Cs2HgGeSe4 (I-42m)

Cs2HgGeSe4 was modelled from K2HgGeSe4 (I-42m; itself a constructed crystal) by replacing K by Cs.

How was it computed?
HSE06: hybrid DFT (our DFT code), gave the structure
r2SCAN: meta-GGA DFT (our DFT code), relaxed for itself
r2SCAN+SOC: meta-GGA DFT (our DFT code), relaxed for itself
PET-OMAD-S: machine-learned potential, relaxed for itself

Computing times, on virtual CPUs of a shared AMD EPYC server
Method | k-points | One run
HSE06 (our DFT code) | 7×7×7 | 3.8 min on 16 CPUs
HSE06 (VASP) | 3×3×3 | not given
r2SCAN (our DFT code) | 7×7×7 | 2.5 min on 1 CPU
r2SCAN+SOC (our DFT code) | 7×7×7 | 3.2 min on 2 CPUs
TASK (GPAW) | 7×7×7 | not given
B1WC (VASP) | 4×4×4 | not given
PET-OMAD-S | n/a | 1.5 s on 1 CPU
One run is the wall time to compute the 8-atom cell from scratch, at fixed geometry with those k-points, plus any analysis of its bands, orbitals and charges, which differs between methods. Semilocal runs correct the energies, forces and stresses of HSE06 (VASP) for a coarse k-mesh, and a single run's time leaves them out.

Where are the atoms?
data_Cs2HgGeSe4
_symmetry_space_group_name_H-M 'I-42m'
_symmetry_Int_Tables_number 121
_cell_length_a 8.701
_cell_length_b 8.701
_cell_length_c 7.126
_cell_angle_alpha 90
_cell_angle_beta 90
_cell_angle_gamma 90
loop_
_atom_site_label
_atom_site_fract_x
_atom_site_fract_y
_atom_site_fract_z
Cs1 0 0.5 0
Ge1 0 0 0.5
Se1 0.3515 0.3515 0.2151
Hg1 0 0 0

Hg has 4 Se at 2.73 Å; Ge has 4 Se at 2.38 Å.

What does the calculation predict?
Property | HSE06 | r2SCAN | r2SCAN+SOC | PET-OMAD-S
Band gap (eV) | 2.60 | 1.97 | 1.86 | n/a
Formation energy (eV/atom) | −0.799 | −0.840 | −0.845 | −0.709
Volume per atom (Å³) | 33.72 | 33.22 | 33.15 | 31.35
Bulk modulus (GPa) | n/a | n/a | n/a | 20
Harmonic-mean hole mass (m_e) | n/a | 0.77 | n/a | n/a
Shear modulus (GPa) | n/a | n/a | n/a | 9

In HSE06 the gap is direct; the valence edge is mainly Se p; the conduction edge is mainly Se p, Hg s and Se s.

What is known of its stability?
At 0 K, PBEsol in our DFT code finds no imaginary vibration at the zone centre.